Relaxed structures: Sn3O4

In Sn3O4, every Sn atom was replaced by Si, Ge or Pb. Each began in the structure of Sn3O4, and the atoms and the lattice relaxed within its symmetry.

Sn3O4 (P21/c), relaxed in vdW-DF3-opt1 (Quantum ESPRESSO):
{"group": "P2_1/c", "cell": {"a": 8.128, "b": 4.881, "c": 5.797, "beta": 94.82}, "sites": [["O", "4e", 0.0967, 0.1965, 0.7237], ["O", "4e", 0.235, 0.6751, 0.5036], ["Sn", "2a", 0, 0, 0], ["Sn", "4e", 0.3285, 0.0028, 0.7058]]}

Si3O4 (P21/c), relaxed in vdW-DF3-opt1 (Quantum ESPRESSO):
{"group": "P2_1/c", "cell": {"a": 6.499, "b": 4.138, "c": 5.093, "beta": 90.37}, "sites": [["O", "4e", 0.1087, 0.2025, 0.7259], ["O", "4e", 0.2422, 0.6962, 0.4907], ["Si", "2a", 0, 0, 0], ["Si", "4e", 0.3566, 0.5221, 0.2049]]}

Ge3O4 (P21/c), relaxed in rVV10 (our DFT code):
{"group": "P2_1/c", "cell": {"a": 7.655, "b": 4.616, "c": 5.441, "beta": 94.13}, "sites": [["Ge", "2a", 0, 0, 0], ["Ge", "4e", 0.3185, 0.5044, 0.208], ["O", "4e", 0.0944, 0.1978, 0.7278], ["O", "4e", 0.2292, 0.6736, 0.5085]]}

Ge3O4 (P21/c), relaxed in vdW-DF3-opt1 (Quantum ESPRESSO):
{"group": "P2_1/c", "cell": {"a": 7.466, "b": 4.533, "c": 5.365, "beta": 93.97}, "sites": [["Ge", "2a", 0, 0, 0], ["Ge", "4e", 0.3239, 0.5028, 0.2089], ["O", "4e", 0.0958, 0.1986, 0.7274], ["O", "4e", 0.2317, 0.6764, 0.507]]}

Ge3O4 (P21/c), relaxed in r2SCAN+rVV10 (our DFT code):
{"group": "P2_1/c", "cell": {"a": 7.502, "b": 4.49, "c": 5.309, "beta": 94.21}, "sites": [["Ge", "2a", 0, 0, 0], ["Ge", "4e", 0.3201, 0.504, 0.2133], ["O", "4e", 0.0947, 0.1984, 0.7278], ["O", "4e", 0.2275, 0.6801, 0.5082]]}

Pb3O4 (P21/c), relaxed in vdW-DF3-opt1 (Quantum ESPRESSO):
{"group": "P2_1/c", "cell": {"a": 8.331, "b": 5.219, "c": 5.961, "beta": 96.86}, "sites": [["O", "4e", 0.0861, 0.1696, 0.7043], ["O", "4e", 0.2535, 0.6359, 0.5278], ["Pb", "2a", 0, 0, 0], ["Pb", "4e", 0.3282, 0.002, 0.6985]]}

Pb3O4 (P21/c), held on the lattice of Sn3O4, relaxed in vdW-DF3-opt1 (Quantum ESPRESSO):
{"group": "P2_1/c", "cell": {"a": 8.128, "b": 4.882, "c": 5.797, "beta": 94.83}, "sites": [["O", "4e", 0.0845, 0.1368, 0.6819], ["O", "4e", 0.2677, 0.6119, 0.5436], ["Pb", "2a", 0, 0, 0], ["Pb", "4e", 0.3438, 0.0139, 0.696]]}
